Relaxed surfaces of Ag2SiTe3 (Cmc21)

Miller indices refer to the conventional cell with roughly a = 13.3 Å, b = 7.8 Å, c = 7.2 Å. A slab's termination, or an adsorbate's site, needn't be the most stable one. Unless it was free, the lattice is the bulk crystal's, which may come from another functional.

A (100) slab (8 Ag, 4 Si and 12 Te atoms), relaxed in r2SCAN:
24
Lattice="7.2161 0 0 0 7.6879 0 0 0 25.2077" pbc="T T F"
Te 6.421 2.294 7.187
Te 2.813 5.394 7.187
Ag 3.956 3.069 8.025
Ag 0.348 4.619 8.025
Te 2.415 1.134 9.328
Si 6.991 1.242 9.346
Si 3.383 6.446 9.346
Te 6.023 6.553 9.328
Te 6.364 2.422 11.444
Ag 3.614 2.628 11.353
Ag 0.006 5.06 11.353
Te 2.756 5.266 11.444
Te 2.756 1.422 13.764
Te 6.364 6.266 13.764
Ag 0.006 1.216 13.855
Ag 3.614 6.472 13.855
Si 3.383 2.602 15.861
Te 6.023 2.71 15.88
Te 2.415 4.978 15.88
Si 6.991 5.086 15.861
Ag 0.348 0.775 17.183
Ag 3.956 6.913 17.183
Te 2.813 1.55 18.021
Te 6.421 6.138 18.021

A (010) slab (12 Ag, 6 Si and 18 Te atoms), relaxed in r2SCAN:
36
Lattice="7.2161 0 0 0 13.1907 0 0 0 23.6026" pbc="T T F"
Te 6.029 0 7.066
Te 6.619 4.597 7.312
Te 6.619 8.594 7.312
Si 3.822 0 8.019
Ag 4.117 4.181 8.236
Ag 4.117 9.009 8.236
Te 2.487 2.022 8.347
Te 2.487 11.168 8.347
Ag 6.784 2.176 8.65
Ag 6.784 11.015 8.65
Te 2.634 6.595 8.717
Si 7.14 6.595 8.694
Ag 3.604 2.159 10.911
Ag 3.604 11.032 10.911
Si 3.484 6.595 11.124
Te 6.139 6.595 11.105
Te 6.358 2.108 11.368
Te 6.358 11.083 11.368
Te 2.75 4.488 12.235
Te 2.75 8.703 12.235
Te 2.531 0 12.497
Si 7.092 0 12.479
Ag 7.212 4.436 12.691
Ag 7.212 8.754 12.691
Si 3.532 0 14.908
Te 6.242 0 14.886
Ag 3.176 4.419 14.953
Ag 3.176 8.771 14.953
Te 6.095 4.573 15.256
Te 6.095 8.618 15.256
Ag 0.509 2.414 15.367
Ag 0.509 10.777 15.367
Si 0.214 6.595 15.584
Te 3.011 1.999 16.291
Te 3.011 11.192 16.291
Te 2.421 6.595 16.536

A (110) slab (8 Ag, 4 Si and 12 Te atoms), relaxed in r2SCAN:
24
Lattice="7.2161 0 0 0 7.6338 0 0 0 25.6718" pbc="T T F"
Te 6.045 7.242 6.958
Te 2.768 4.646 7.176
Si 3.869 6.684 7.87
Ag 0.243 5.196 8.163
Te 2.697 0.639 9.32
Ag 7.139 0.29 9.419
Ag 3.686 3.286 9.462
Te 6.436 3.11 9.688
Ag 3.554 6.972 11.649
Si 7.008 4.33 11.778
Te 2.451 4.366 11.802
Te 6.318 6.731 11.791
Te 2.71 0.794 13.881
Si 3.4 3.195 13.893
Te 6.059 3.159 13.87
Ag 7.162 0.553 14.023
Te 2.828 4.415 15.984
Ag 0.078 4.239 16.21
Ag 3.531 7.235 16.253
Te 6.306 6.886 16.352
Ag 3.851 2.329 17.509
Si 0.261 0.841 17.802
Te 6.376 2.879 18.495
Te 2.437 0.283 18.714

A (101) slab (16 Ag, 8 Si and 24 Te atoms), relaxed in r2SCAN with the first 20 atoms held:
48
Lattice="7.6879 0 0 0 15.0355 0 0 0 26.3095" pbc="T T F"
Te 2.415 6.646 10.775
Te 1.429 14.164 10.775
Te 6.523 4.666 11.506
Ag 5.066 7.069 11.509
Te 5.009 12.184 11.506
Ag 6.466 14.587 11.509
Si 1.232 5.126 12.347
Si 2.611 12.644 12.347
Te 2.415 2.983 12.779
Te 1.429 10.5 12.779
Ag 5.066 3.373 13.531
Ag 6.466 10.891 13.531
Te 6.258 0.86 13.94
Te 5.273 8.378 13.94
Ag 1.222 1.283 14.674
Te 1.165 6.398 14.672
Ag 2.622 8.8 14.674
Te 2.679 13.916 14.672
Si 6.455 6.858 15.512
Si 5.076 14.376 15.512
Te 4.98 4.573 7.486
Te 6.552 12.091 7.486
Te 0.835 2.701 8.079
Te 3.009 10.219 8.079
Ag 5.555 6.926 8.493
Ag 5.977 14.444 8.493
Ag 2.622 4.582 8.955
Ag 1.222 12.1 8.955
Si 6.387 3.339 9.144
Si 5.145 10.857 9.144
Te 5.008 1.391 9.918
Te 6.523 8.908 9.918
Ag 2.226 1.868 10.253
Ag 1.618 9.386 10.253
Te 5.086 4.802 15.951
Te 6.445 12.319 15.951
Ag 2.884 6.275 16.828
Ag 0.96 13.793 16.828
Ag 6.376 2.576 17.025
Ag 5.156 10.093 17.025
Te 1.426 2.894 17.05
Te 2.418 10.412 17.05
Te 4.76 0.416 17.849
Te 6.772 7.934 17.849
Si 2.219 0.775 17.949
Si 1.625 8.292 17.949
Te 2.81 6.873 19.476
Te 1.034 14.391 19.476
